Relaxed structures from a DFT study of the aqueous equilibrium [Ni(HO2)(H2O)5]⁺ + HO2⁻ ⇌ [Ni(HO2)2(H2O)4] + H2O; ligand, in any protonation state: peroxide

They can include metastable forms and fragments. Learned potentials proposed many of the starting structures.

A dissolved species (10 H, 1 Ni and 8 O atoms, triplet), relaxed in B3LYP-D4 in a continuum of water:
19
pbc="F F F"
Ni -0.216 -0.31 0.084
O 2.622 -0.834 0.334
O 1.354 -1.24 0.951
O -1.827 1.983 -0.65
O -1.857 0.519 -0.752
O 1.077 0.22 -1.534
O 0.149 1.561 1.052
O -1.372 -0.982 1.757
O -0.776 -2.116 -0.922
H -0.989 -0.706 2.606
H -0.075 -2.779 -0.809
H 1.018 1.936 0.839
H 1.91 -0.029 -1.062
H 2.966 -0.166 0.952
H -1.509 2.261 -1.526
H -2.249 -0.567 1.73
H -0.505 2.067 0.509
H -0.854 -1.994 -1.882
H 1.13 1.178 -1.678

A dissolved species (8 H, 1 Ni and 7 O atoms, triplet), relaxed in B3LYP-D4 in a continuum of water:
16
pbc="F F F"
Ni 0.244 -0.48 -0.131
O 1.422 0.418 -2.591
O 1.788 -0.097 -1.272
O -1.516 -0.73 2.075
O -1.14 -1.492 0.875
O -0.348 1.285 0.794
O -0.976 -0.36 -1.834
O 1.665 -0.928 1.366
H -0.913 1.846 0.238
H -0.328 0.076 -2.438
H 2.39 -0.288 1.447
H -2.488 -0.739 2.035
H 1.614 1.369 -2.515
H -0.948 0.865 1.458
H -1.735 0.239 -1.758
H 1.27 -0.984 2.252

A dissolved species (10 H, 1 Ni and 8 O atoms, triplet), relaxed in B3LYP-D4 in a continuum of water:
19
pbc="F F F"
Ni 0.212 0.216 -0.151
O 1.771 -2.104 0.589
O 1.867 -0.64 0.625
O -2.593 0.953 -0.208
O -1.361 1.178 -0.974
O 1.323 0.834 -1.875
O 0.839 2.02 0.823
O -1.038 -0.342 1.489
O -0.235 -1.659 -1.08
H -0.813 0.128 2.307
H -1.108 -1.999 -0.83
H 0.09 2.635 0.894
H 0.84 0.689 -2.704
H 1.448 -2.328 1.479
H -3.08 0.313 -0.756
H -1.848 0.102 1.134
H 1.139 1.879 1.736
H 0.418 -2.172 -0.543
H 2.128 0.296 -1.956

A dissolved species (10 H, 1 Ni and 8 O atoms, triplet), relaxed in B3LYP-D4 in a continuum of water:
19
pbc="F F F"
Ni 0.078 0.071 -0.053
O -1.323 1.342 -2.246
O -0.039 1.442 -1.539
O 2.482 -1.363 -0.772
O 1.053 -1.351 -1.105
O -0.946 1.438 1.261
O -1.788 -0.73 -0.677
O 1.954 0.91 0.489
O 0.154 -1.222 1.674
H -1.819 2.11 -1.914
H 2.556 -2.094 -0.134
H -1.827 1.129 1.527
H -1.108 2.265 0.779
H -1.91 -0.085 -1.419
H -1.692 -1.6 -1.095
H 2.103 0.914 1.448
H 2.488 0.155 0.139
H 0.218 -2.15 1.397
H -0.634 -1.181 2.239

A dissolved species (8 H, 1 Ni and 7 O atoms, triplet), relaxed in B3LYP-D4 in a continuum of water:
16
pbc="F F F"
Ni -0.231 0.083 -0.059
O -1.067 1.276 1.279
O -0.616 0.963 2.64
O -1.302 1.006 -1.435
O -1.085 0.448 -2.773
O 1.622 1.018 -0.223
O 0.321 -1.216 1.491
O 0.36 -1.342 -1.484
H -1.451 0.774 3.103
H -1.971 0.131 -3.019
H 1.775 1.656 0.493
H 2.381 0.412 -0.192
H 1.266 -1.433 1.536
H 0.14 -0.597 2.24
H -0.127 -0.952 -2.252
H -0.012 -2.227 -1.346

A dissolved species (10 H, 1 Ni and 8 O atoms, triplet), relaxed in B3LYP-D4 in a continuum of water:
19
pbc="F F F"
Ni 0.228 0.066 0.276
O -2.417 -0.092 -0.828
O -1.574 1.027 -0.378
O 0.288 -0.686 -2.557
O -0.292 -1.253 -1.356
O 0.511 1.407 1.861
O 1.43 0.973 -1.023
O 1.788 -1.151 0.98
O -1.218 -0.983 1.412
H 1.165 1.893 -1.16
H 1.628 -2.098 0.829
H -1.963 -0.912 0.761
H -0.318 1.781 2.203
H -1.421 1.543 -1.189
H -1.28 -0.882 -1.322
H 1.047 2.175 1.602
H 2.61 -0.957 0.5
H -1.045 -1.932 1.515
H 0.831 0.079 -2.124

A dissolved species (8 H, 1 Ni and 7 O atoms, triplet), relaxed in B3LYP-D4 in a continuum of water:
16
pbc="F F F"
Ni -0.231 -0.018 0.012
O -1.822 -2.342 -0.464
O -1.529 -1.029 -1.036
O 2.59 0.332 -0.175
O 1.556 -0.618 -0.585
O 0.656 1.341 1.347
O -0.46 1.552 -1.384
O -0.418 -1.412 1.585
H -1.297 -2.946 -1.018
H 2.719 0.877 -0.971
H 0.401 2.268 1.217
H 1.571 1.26 0.981
H -0.602 2.425 -0.982
H -1.202 1.429 -1.998
H -1.02 -2.04 1.12
H -0.913 -1.08 2.351

A dissolved species with 12 outer waters (34 H, 1 Ni and 20 O atoms, triplet), relaxed in B3LYP-D4 in a continuum of water:
55
pbc="F F F"
Ni 0.054 -0.397 0.153
O 2.62 -1.02 1.465
O 1.205 -1.356 1.571
O -0.953 2.079 -1.067
O -1.019 0.638 -1.272
O 1.848 -0.02 -0.91
O 0.152 1.399 1.268
O -1.661 -1.002 1.242
O -0.282 -2.161 -1.007
H -1.741 -0.462 2.063
H 0.065 -2.914 -0.464
H 1.061 1.627 1.579
H 2.507 -0.247 -0.22
H 2.668 -0.123 1.885
H -1.905 2.357 -1.135
H -2.451 -0.78 0.697
H -0.139 2.048 0.593
H 0.293 -2.122 -1.814
H 1.942 0.943 -1.147
O 2.584 1.549 2.418
H 3.335 2.141 2.265
H 2.441 1.512 3.401
O 1.733 2.54 -1.722
H 0.772 2.572 -1.532
H 1.773 2.404 -2.698
O 0.623 -1.051 4.098
H 0.857 -1.219 3.126
H 0.587 -1.917 4.529
O -1.454 0.659 3.44
H -0.8 0.044 3.844
H -0.917 1.147 2.78
O -0.484 0.296 -3.791
H -1.313 0.22 -4.284
H -0.734 0.437 -2.818
O 0.908 -3.837 0.765
H 0.316 -4.294 1.382
H 1.085 -2.938 1.182
O -2.856 -2.657 -1.968
H -3.186 -3.464 -1.546
H -1.942 -2.54 -1.614
O 2.017 1.093 5.012
H 1.501 0.279 4.777
H 1.365 1.706 5.384
O 1.566 1.978 -4.433
H 0.804 1.362 -4.289
H 2.286 1.413 -4.751
O -3.643 2.548 -1.203
H -3.955 2.822 -2.079
H -3.88 1.598 -1.133
O -3.453 -0.21 -0.727
H -3.507 -1.066 -1.204
H -2.547 0.134 -0.99
O 1.368 -1.641 -3.12
H 0.708 -1.045 -3.542
H 1.777 -1.061 -2.441

A dissolved species with 12 outer waters (34 H, 1 Ni and 20 O atoms, triplet), relaxed in B3LYP-D4 in a continuum of water:
55
pbc="F F F"
Ni 0.475 -0.626 0.328
O -1.871 -0.921 -1.471
O -1.114 0.169 -0.863
O 1.002 -2.225 -2.122
O 0.105 -2.314 -0.993
O 0.439 1.053 1.555
O 1.841 -0.068 -1.064
O 2.039 -1.376 1.535
O -0.856 -1.61 1.592
H 1.501 0.642 -1.63
H 2.3 -2.325 1.369
H -1.816 -1.426 1.457
H -0.392 1.558 1.392
H -0.704 0.652 -1.653
H -0.807 -1.874 -1.324
H 1.17 1.701 1.41
H 2.834 -0.83 1.341
H -0.626 -1.47 2.536
H 1.485 -1.356 -1.868
O 0.319 -4.801 0.088
H 0.395 -5.459 -0.619
H 0.153 -3.942 -0.371
O 2.479 2.827 1.067
H 2.828 3.253 1.864
H 3.113 2.093 0.854
O 0.141 4.136 0.023
H -0.587 3.56 0.341
H 0.962 3.69 0.315
O -2.121 -0.215 -4.064
H -2.112 -0.511 -3.112
H -2.987 0.199 -4.193
O -3.953 1.141 2.119
H -4.836 1.475 1.902
H -3.852 0.313 1.588
O -1.881 2.288 0.721
H -2.643 2.03 1.293
H -1.839 1.573 0.049
O 3.785 0.537 0.472
H 4.658 0.42 0.071
H 3.092 0.325 -0.254
O 0.607 -1.361 3.931
H 0.602 -0.482 4.34
H 1.269 -1.298 3.207
O -0.143 4.053 -2.687
H -0.987 4.488 -2.88
H -0.036 4.122 -1.702
O -0.086 1.342 -2.971
H -0.184 2.326 -2.939
H -0.77 0.998 -3.586
O -3.382 -1.127 0.683
H -2.927 -1.09 -0.214
H -3.983 -1.885 0.654
O 2.666 -3.952 1.184
H 1.859 -4.349 0.767
H 3.373 -4.073 0.532
